Relaxed structures from a DFT study of S on Sn's site in free-standing monolayer SnS (puckered)

They can include metastable forms and reference structures, such as a clean host or a free molecule. Learned potentials proposed many of the starting structures, and made any amorphous part.

A slab (S51Sn49, charge +1, net moment 1 μB), relaxed in rev-vdW-DF2:
100
Lattice="20.2639 0 0 0 21.2164 0 0 0 19" pbc="T T F"
Sn 4.063 21.211 7.888
Sn 12.143 0.055 8.044
Sn 8.164 4.361 8.046
Sn 8.094 12.756 8.021
Sn 12.178 12.76 8.017
Sn -0.002 17.023 8.048
Sn 4.038 16.985 8.045
Sn 8.09 17.006 8.038
Sn 12.126 17.01 8.011
Sn 16.17 17.001 8.017
Sn 16.154 0.043 8.056
Sn 8.122 0.14 8.072
Sn 12.179 4.311 8.061
Sn 16.19 4.282 8.129
Sn 12.188 8.548 8.078
Sn 16.226 8.518 8.098
Sn 0.019 8.552 8.128
Sn 4.029 8.583 8.09
Sn 8.149 8.594 8.051
Sn 4.039 12.766 8.054
Sn 16.234 12.78 8.058
Sn 20.256 12.774 8.066
Sn 20.159 0.034 8.186
Sn 20.147 4.423 8.233
Sn 4.162 4.509 8.174
S 10.14 2.525 8.439
S 6.089 2.6 8.398
S 6.039 6.732 8.442
S 10.138 6.761 8.446
S 10.101 10.926 8.4
S 6.062 10.975 8.444
S 14.212 10.96 8.413
S 2.017 15.217 8.441
S 6.068 15.199 8.413
S 10.081 15.235 8.413
S 14.096 15.169 8.374
S 18.25 15.243 8.417
S 18.152 19.408 8.388
S 2.046 19.516 8.403
S 10.081 19.503 8.415
S 14.157 19.463 8.416
S 6.034 19.553 8.449
S 2.106 2.42 8.532
S 14.166 2.493 8.471
S 18.243 2.506 8.512
S 14.206 6.739 8.473
S 18.303 6.659 8.515
S 2.025 6.762 8.531
S 2.007 10.966 8.476
S 18.233 10.978 8.466
S 4.013 0.563 10.53
S 2.406 1.909 10.485
S 12.137 0.36 10.62
S 16.173 0.356 10.633
S 8.095 0.459 10.639
S 8.106 4.648 10.634
S 12.161 4.644 10.633
S 8.096 8.862 10.612
S 12.167 8.874 10.645
S 4.042 13.094 10.625
S 8.107 13.088 10.592
S 12.118 13.054 10.576
S 16.203 13.137 10.623
S 20.248 13.112 10.635
S 16.106 17.24 10.573
S 4.061 17.321 10.615
S 0.032 17.389 10.624
S 8.058 17.37 10.624
S 12.107 17.352 10.583
S 20.057 0.123 10.746
S 16.203 4.6 10.7
S 4.106 4.695 10.732
S 16.224 8.849 10.654
S 4.06 8.88 10.663
S 20.248 8.869 10.697
S 0.027 4.585 10.779
Sn 10.176 2.196 11.019
Sn 14.179 2.151 11.042
Sn 6.231 2.417 10.974
Sn 6.089 6.514 11.041
Sn 10.18 6.466 11.022
Sn 6.09 10.673 11.026
Sn 10.14 10.694 10.988
Sn 14.2 10.669 11.002
Sn 18.239 10.667 11.047
Sn 2.02 14.889 11.018
Sn 6.073 14.883 10.989
Sn 10.144 14.859 10.986
Sn 18.219 14.932 10.995
Sn 14.194 14.954 10.963
Sn 6.08 19.087 10.993
Sn 14.182 19.091 10.992
Sn 2.02 19.153 10.981
Sn 10.138 19.18 10.984
Sn 18.268 19.216 10.991
Sn 18.242 2.096 11.084
Sn 2.03 6.412 11.112
Sn 14.21 6.417 11.056
Sn 18.266 6.368 11.112
Sn 2.021 10.672 11.055

A slab (S51Sn49), relaxed in r2SCAN+rVV10:
100
Lattice="19.7938 0 0 0 21.7673 0 0 0 19" pbc="T T F"
S 1.955 2.979 7.736
Sn 15.677 0.086 7.829
S 17.664 19.982 7.781
Sn 19.636 4.616 7.876
Sn 15.815 4.372 8.021
Sn 4.111 4.557 7.959
Sn 0.051 17.305 8.039
Sn 11.747 21.746 8.02
Sn 7.823 4.295 8.146
Sn 11.779 4.411 8.08
Sn 19.791 8.768 8.123
Sn 15.801 17.401 8.1
Sn 7.858 21.605 8.136
Sn 0.224 0.154 8.227
Sn 11.845 8.719 8.218
Sn 3.98 8.799 8.182
Sn 7.925 8.788 8.246
Sn 15.789 8.768 8.166
Sn 15.805 12.982 8.208
Sn 19.791 13.038 8.211
Sn 11.915 17.326 8.22
Sn 7.947 17.381 8.243
S 17.872 2.62 8.335
Sn 3.977 13.114 8.282
Sn 7.945 13.133 8.316
Sn 11.897 13.086 8.298
Sn 4.005 17.465 8.262
S 13.799 2.67 8.4
S 13.79 20.088 8.423
Sn 3.92 21.762 8.394
S 5.813 2.572 8.543
S 9.839 2.628 8.514
S 2.001 7.04 8.487
S 13.838 6.961 8.549
S 17.794 7.038 8.534
S 17.771 15.683 8.546
S 9.852 6.975 8.607
S 5.958 7.071 8.626
S 17.817 11.295 8.632
S 6.082 19.746 8.649
S 1.966 19.928 8.596
S 9.886 19.958 8.587
S 13.872 11.232 8.671
S 1.985 11.351 8.663
S 5.951 11.391 8.726
S 9.916 11.373 8.724
S 10.043 15.536 8.676
S 1.975 15.668 8.663
S 5.93 15.672 8.709
S 13.93 15.676 8.765
S 1.996 1.765 9.417
Sn 17.901 19.629 10.127
S 15.8 0.454 10.378
S 0.022 4.745 10.418
S 11.842 0.475 10.539
S 3.906 4.757 10.498
S 7.882 0.446 10.641
S 15.869 4.724 10.56
S 11.862 4.758 10.623
S 19.651 17.95 10.563
S 7.857 4.741 10.675
S 0.004 9.105 10.669
S 15.847 9.069 10.713
S 3.95 9.153 10.731
S 15.87 13.42 10.741
S 19.754 13.504 10.739
S 11.986 17.932 10.719
S 15.973 18.233 10.66
S 11.869 9.091 10.762
S 7.926 9.158 10.79
S 11.982 13.417 10.836
S 3.925 13.546 10.822
S 7.936 13.559 10.85
S 8.122 17.614 10.763
S 3.935 17.86 10.799
S 19.201 21.588 10.762
Sn 13.808 2.208 10.921
Sn 17.743 2.187 10.857
S 4.195 21.726 10.931
Sn 9.821 2.187 11.045
Sn 1.953 6.443 10.997
Sn 17.885 6.452 11.03
Sn 13.783 19.886 10.99
Sn 5.816 2.071 11.09
Sn 5.84 6.445 11.119
Sn 9.844 6.473 11.117
Sn 13.87 6.475 11.06
Sn 17.793 15.222 11.09
Sn 9.9 19.505 11.135
Sn 2.017 19.663 11.141
Sn 1.959 10.838 11.18
Sn 13.861 10.821 11.197
Sn 17.807 10.801 11.161
Sn 5.932 10.866 11.233
Sn 9.92 10.867 11.24
Sn 1.954 15.233 11.187
Sn 5.951 15.3 11.246
Sn 9.907 15.319 11.223
Sn 5.929 19.654 11.208
Sn 13.891 15.111 11.264

A slab (S51Sn49), relaxed in rev-vdW-DF2:
100
Lattice="20.2639 0 0 0 21.2164 0 0 0 19" pbc="T T F"
S 2.02 2.903 7.657
Sn 20.112 4.544 7.901
S 18.15 19.381 7.874
Sn 16.083 0.108 7.962
Sn 4.204 4.502 7.984
Sn 16.224 4.303 8.145
Sn 0.222 0.129 8.232
Sn 12.05 0.056 8.176
Sn 20.258 8.612 8.2
Sn 0.007 16.984 8.18
Sn 16.182 16.998 8.165
Sn 8.024 4.266 8.259
Sn 12.092 4.332 8.251
Sn 4.059 8.636 8.266
Sn 12.167 8.563 8.329
Sn 16.17 8.61 8.25
Sn 16.173 12.744 8.295
Sn 20.261 12.793 8.299
Sn 12.151 16.963 8.318
Sn 8.035 21.155 8.271
S 18.305 2.487 8.375
Sn 8.139 8.598 8.363
Sn 4.084 12.822 8.394
Sn 8.142 12.848 8.418
Sn 12.152 12.816 8.389
Sn 4.078 17.041 8.353
Sn 8.087 17.019 8.355
Sn 3.995 0.037 8.452
S 14.225 2.462 8.496
S 2.039 6.823 8.51
S 14.119 19.513 8.489
S 5.97 2.466 8.577
S 10.076 2.525 8.603
S 14.169 6.731 8.602
S 18.216 6.823 8.562
S 18.19 15.204 8.58
S 2.026 19.315 8.629
S 10.152 6.67 8.651
S 6.122 6.86 8.668
S 14.191 10.906 8.711
S 2.043 11.016 8.697
S 18.224 10.993 8.658
S 1.998 15.218 8.716
S 6.214 19.225 8.74
S 10.117 19.44 8.664
S 6.118 11.001 8.754
S 10.155 11.015 8.785
S 10.25 15.094 8.752
S 6.087 15.191 8.773
S 14.211 15.229 8.762
S 2.056 1.74 9.399
Sn 18.158 19.325 10.302
S 0.017 4.552 10.476
S 16.42 0.158 10.559
S 3.999 4.585 10.557
S 12.124 0.444 10.739
S 16.267 4.58 10.711
S 19.988 17.517 10.738
S 8.034 0.394 10.819
S 12.256 4.496 10.838
S 8.041 4.594 10.831
S 16.234 8.794 10.829
S 20.26 8.843 10.776
S 16.341 17.629 10.758
S 19.865 21.098 10.819
Sn 18.297 2.187 10.946
S 12.163 8.804 10.908
S 4.041 8.858 10.853
S 16.217 13.059 10.864
S 20.226 13.109 10.868
S 8.286 17.158 10.915
S 4.015 17.311 10.923
S 12.22 17.41 10.868
S 8.166 8.809 10.95
S 12.272 13.031 10.969
S 4.028 13.12 10.976
S 8.117 13.12 10.994
S 4.224 21.209 11.027
Sn 14.042 2.312 11.054
Sn 1.986 6.277 11.054
Sn 18.337 6.348 11.103
Sn 14.133 19.348 11.082
Sn 5.909 2.11 11.165
Sn 10.005 2.189 11.173
Sn 5.932 6.334 11.199
Sn 10.041 6.4 11.2
Sn 14.265 6.411 11.16
Sn 18.232 10.608 11.223
Sn 18.225 14.922 11.165
Sn 10.124 19.09 11.242
Sn 1.984 19.166 11.217
Sn 2 10.613 11.254
Sn 6.08 10.607 11.3
Sn 10.174 10.638 11.338
Sn 14.196 10.627 11.277
Sn 14.193 14.812 11.308
Sn 2.021 14.885 11.271
Sn 6.092 14.941 11.343
Sn 10.108 14.963 11.328
Sn 6.01 19.184 11.329

A slab (S51Sn49, charge -1, net moment 1 μB), relaxed in rev-vdW-DF2:
100
Lattice="20.2639 0 0 0 21.2164 0 0 0 19" pbc="T T F"
S 2.01 3.026 7.677
Sn 4.259 4.566 8.115
Sn 20.047 4.562 8.172
Sn 12.152 0.029 8.273
Sn 8.103 4.274 8.273
Sn 12.151 4.308 8.273
Sn 16.194 4.281 8.289
Sn 4.051 8.64 8.29
Sn 8.148 8.621 8.306
Sn 12.149 8.568 8.305
Sn 16.153 8.627 8.32
Sn 20.259 8.641 8.289
Sn 4.049 12.828 8.349
Sn 8.106 12.798 8.323
Sn 12.154 12.82 8.313
Sn 16.2 12.798 8.326
Sn 12.154 16.922 8.271
Sn 4.045 17.034 8.348
Sn 8.081 17.026 8.318
Sn 16.228 17.029 8.317
Sn 8.089 21.19 8.253
Sn 16.215 21.183 8.259
Sn 0.072 0.03 8.426
Sn 3.981 0.012 8.431
Sn 20.254 12.83 8.352
Sn 20.255 17.035 8.353
S 6.006 2.513 8.574
S 10.125 2.504 8.619
S 14.182 2.504 8.625
S 18.295 2.52 8.588
S 2.014 6.816 8.567
S 10.126 6.757 8.643
S 14.18 6.763 8.648
S 14.168 19.447 8.64
S 10.135 19.452 8.641
S 6.086 6.825 8.663
S 18.233 6.806 8.662
S 14.22 10.95 8.689
S 2.021 11.012 8.715
S 6.063 11.005 8.702
S 10.093 10.965 8.689
S 18.239 11.011 8.711
S 10.184 15.113 8.667
S 14.122 15.121 8.674
S 2.02 15.22 8.735
S 6.068 15.212 8.705
S 18.236 15.209 8.712
S 2.019 19.349 8.742
S 6.187 19.305 8.659
S 18.113 19.298 8.658
S 2.012 1.804 9.332
S 0.029 4.592 10.71
S 4.019 4.601 10.663
S 8.078 0.397 10.801
S 12.152 0.391 10.826
S 16.223 0.388 10.809
S 8.082 4.615 10.827
S 12.153 4.621 10.834
S 16.221 4.622 10.843
S 12.149 17.334 10.831
S 16.22 8.844 10.887
S 4.044 8.872 10.86
S 8.093 8.851 10.874
S 12.15 8.86 10.872
S 20.26 8.874 10.861
S 12.157 12.997 10.874
S 4.05 13.117 10.915
S 8.092 13.103 10.891
S 16.208 13.102 10.894
S 20.258 13.117 10.919
S 8.219 17.217 10.866
S 16.087 17.217 10.871
S 4.063 17.342 10.916
S 20.238 17.338 10.92
S 4.221 0.092 10.985
S 20.075 0.093 10.986
Sn 2.029 6.349 11.126
Sn 5.972 2.134 11.158
Sn 18.325 2.125 11.173
Sn 10.107 2.169 11.189
Sn 14.191 2.167 11.193
Sn 6.011 6.366 11.21
Sn 10.105 6.418 11.205
Sn 14.194 6.422 11.212
Sn 18.293 6.373 11.215
Sn 10.119 14.898 11.244
Sn 10.115 19.093 11.209
Sn 14.186 19.09 11.208
Sn 6.032 19.228 11.245
Sn 18.266 19.226 11.238
Sn 6.083 10.645 11.263
Sn 18.224 10.648 11.271
Sn 2.021 10.656 11.275
Sn 10.141 10.685 11.255
Sn 14.161 10.684 11.257
Sn 2.021 14.914 11.297
Sn 6.081 14.934 11.273
Sn 14.185 14.9 11.25
Sn 18.222 14.931 11.28
Sn 2.017 19.155 11.323

A slab (S51Sn49, charge -2), relaxed in r2SCAN+rVV10:
100
Lattice="19.7938 0 0 0 21.7673 0 0 0 19" pbc="T T F"
S 1.98 3.033 7.632
Sn 4.154 4.59 7.946
Sn 19.599 4.588 7.946
Sn 7.898 4.311 8.171
Sn 15.856 4.311 8.172
Sn 11.877 4.392 8.17
Sn 3.969 8.819 8.188
Sn 7.936 8.841 8.236
Sn 11.877 8.8 8.229
Sn 15.818 8.841 8.237
Sn 19.784 8.819 8.188
Sn 7.924 21.611 8.24
Sn 15.83 21.612 8.241
Sn 7.909 13.115 8.3
Sn 11.877 13.133 8.287
Sn 15.845 13.115 8.3
Sn 0.008 13.158 8.334
Sn 3.951 13.158 8.333
Sn 11.877 17.226 8.267
Sn 7.896 17.436 8.338
Sn 15.857 17.435 8.338
Sn 11.877 21.702 8.276
Sn 0.004 17.51 8.393
Sn 3.955 17.51 8.393
Sn 0.102 0.042 8.461
Sn 3.858 0.041 8.458
S 1.98 7.067 8.498
S 5.87 2.613 8.552
S 9.91 2.648 8.59
S 13.844 2.648 8.591
S 17.883 2.613 8.554
S 5.946 7.091 8.603
S 9.891 7.057 8.593
S 13.863 7.057 8.593
S 17.808 7.09 8.603
S 9.836 11.339 8.691
S 13.918 11.339 8.692
S 1.98 11.399 8.712
S 5.903 11.389 8.719
S 17.85 11.389 8.72
S 9.962 15.491 8.715
S 13.794 15.492 8.716
S 6.147 19.769 8.746
S 17.608 19.771 8.748
S 9.936 19.967 8.723
S 13.818 19.967 8.724
S 5.91 15.714 8.771
S 17.843 15.714 8.772
S 1.98 15.75 8.816
S 1.98 19.939 8.834
S 1.982 1.808 9.299
S 0.049 4.773 10.475
S 3.91 4.773 10.475
S 7.945 0.499 10.721
S 15.808 0.499 10.722
S 7.894 4.829 10.671
S 15.859 4.829 10.673
S 11.877 4.86 10.68
S 0.019 9.161 10.728
S 3.941 9.161 10.727
S 11.876 0.496 10.767
S 7.894 9.159 10.771
S 11.877 9.194 10.759
S 15.86 9.158 10.772
S 11.877 13.33 10.816
S 7.882 13.504 10.834
S 15.872 13.504 10.834
S 11.877 17.755 10.792
S 0.011 13.541 10.864
S 3.949 13.541 10.863
S 8.096 17.606 10.854
S 15.659 17.607 10.855
S 3.991 17.903 10.926
S 19.763 17.903 10.927
S 4.249 0.064 10.967
S 19.506 0.064 10.97
Sn 1.98 6.466 11.001
Sn 5.872 2.124 11.108
Sn 17.881 2.124 11.11
Sn 9.897 2.223 11.125
Sn 13.856 2.223 11.126
Sn 5.85 6.485 11.089
Sn 17.904 6.485 11.089
Sn 9.866 6.576 11.103
Sn 13.887 6.576 11.104
Sn 1.98 10.88 11.216
Sn 5.926 10.871 11.223
Sn 9.903 10.944 11.211
Sn 13.85 10.944 11.212
Sn 17.828 10.871 11.224
Sn 9.898 19.439 11.24
Sn 13.855 19.439 11.241
Sn 9.893 15.208 11.253
Sn 13.861 15.208 11.253
Sn 1.98 15.271 11.317
Sn 5.945 15.289 11.29
Sn 17.809 15.289 11.291
Sn 5.937 19.721 11.289
Sn 17.817 19.721 11.291
Sn 1.98 19.625 11.368

A slab (S51Sn49, charge -2), relaxed in rev-vdW-DF2:
100
Lattice="20.2639 0 0 0 21.2164 0 0 0 19" pbc="T T F"
S 2.026 2.944 7.598
Sn 4.24 4.517 7.96
Sn 20.076 4.515 7.96
Sn 4.06 8.635 8.243
Sn 20.256 8.635 8.243
Sn 12.158 0.03 8.334
Sn 8.091 4.264 8.253
Sn 12.158 4.323 8.269
Sn 16.225 4.263 8.255
Sn 8.137 8.648 8.295
Sn 12.158 8.593 8.298
Sn 16.18 8.647 8.296
Sn 12.158 12.851 8.346
Sn 12.159 16.912 8.346
Sn 8.09 21.177 8.314
Sn 16.227 21.178 8.315
Sn 8.111 12.823 8.36
Sn 16.206 12.822 8.361
Sn 0 12.864 8.384
Sn 4.052 12.864 8.384
Sn 0.001 17.088 8.44
Sn 4.051 17.087 8.44
Sn 8.068 17.063 8.394
Sn 16.248 17.063 8.395
Sn 0.109 0.087 8.516
Sn 3.943 0.086 8.513
S 2.026 6.837 8.503
S 6.018 2.488 8.56
S 10.133 2.518 8.628
S 14.184 2.517 8.629
S 18.298 2.487 8.562
S 10.129 6.783 8.613
S 14.187 6.783 8.614
S 6.094 6.852 8.611
S 18.222 6.851 8.611
S 2.026 11.048 8.71
S 6.064 11.042 8.716
S 10.08 10.978 8.703
S 14.237 10.978 8.703
S 18.253 11.041 8.717
S 10.211 15.101 8.731
S 14.107 15.102 8.731
S 10.149 19.452 8.72
S 14.168 19.452 8.72
S 6.069 15.24 8.78
S 18.248 15.24 8.78
S 2.026 15.262 8.801
S 6.245 19.275 8.776
S 18.073 19.277 8.778
S 2.026 19.352 8.835
S 2.028 1.803 9.353
S 0.043 4.58 10.521
S 4.01 4.58 10.521
S 8.094 0.438 10.848
S 16.222 0.438 10.85
S 8.074 4.64 10.795
S 16.242 4.64 10.796
S 12.158 4.658 10.819
S 0.01 8.868 10.815
S 4.043 8.868 10.815
S 12.158 0.431 10.875
S 8.08 8.849 10.864
S 16.236 8.848 10.864
S 12.158 8.867 10.863
S 12.159 12.949 10.907
S 8.096 13.1 10.93
S 16.221 13.1 10.93
S 8.275 17.162 10.946
S 16.042 17.164 10.946
S 12.158 17.331 10.909
Sn 2.026 6.285 11.042
S 0.005 13.126 10.953
S 4.047 13.126 10.952
S 4.079 17.353 11.009
S 20.238 17.353 11.01
S 4.268 0.076 11.068
S 20.049 0.076 11.071
Sn 5.967 6.354 11.139
Sn 18.35 6.354 11.139
Sn 5.974 2.163 11.154
Sn 10.118 2.212 11.201
Sn 14.198 2.212 11.201
Sn 18.342 2.163 11.156
Sn 10.096 6.45 11.171
Sn 14.22 6.45 11.171
Sn 2.026 10.637 11.255
Sn 6.078 10.629 11.264
Sn 18.239 10.628 11.264
Sn 10.149 10.701 11.261
Sn 14.168 10.7 11.262
Sn 6.084 14.932 11.336
Sn 10.115 14.896 11.3
Sn 14.202 14.896 11.3
Sn 18.233 14.932 11.337
Sn 10.123 19.074 11.279
Sn 14.193 19.074 11.279
Sn 2.026 14.922 11.352
Sn 2.027 19.165 11.402
Sn 6.05 19.257 11.354
Sn 18.267 19.257 11.355
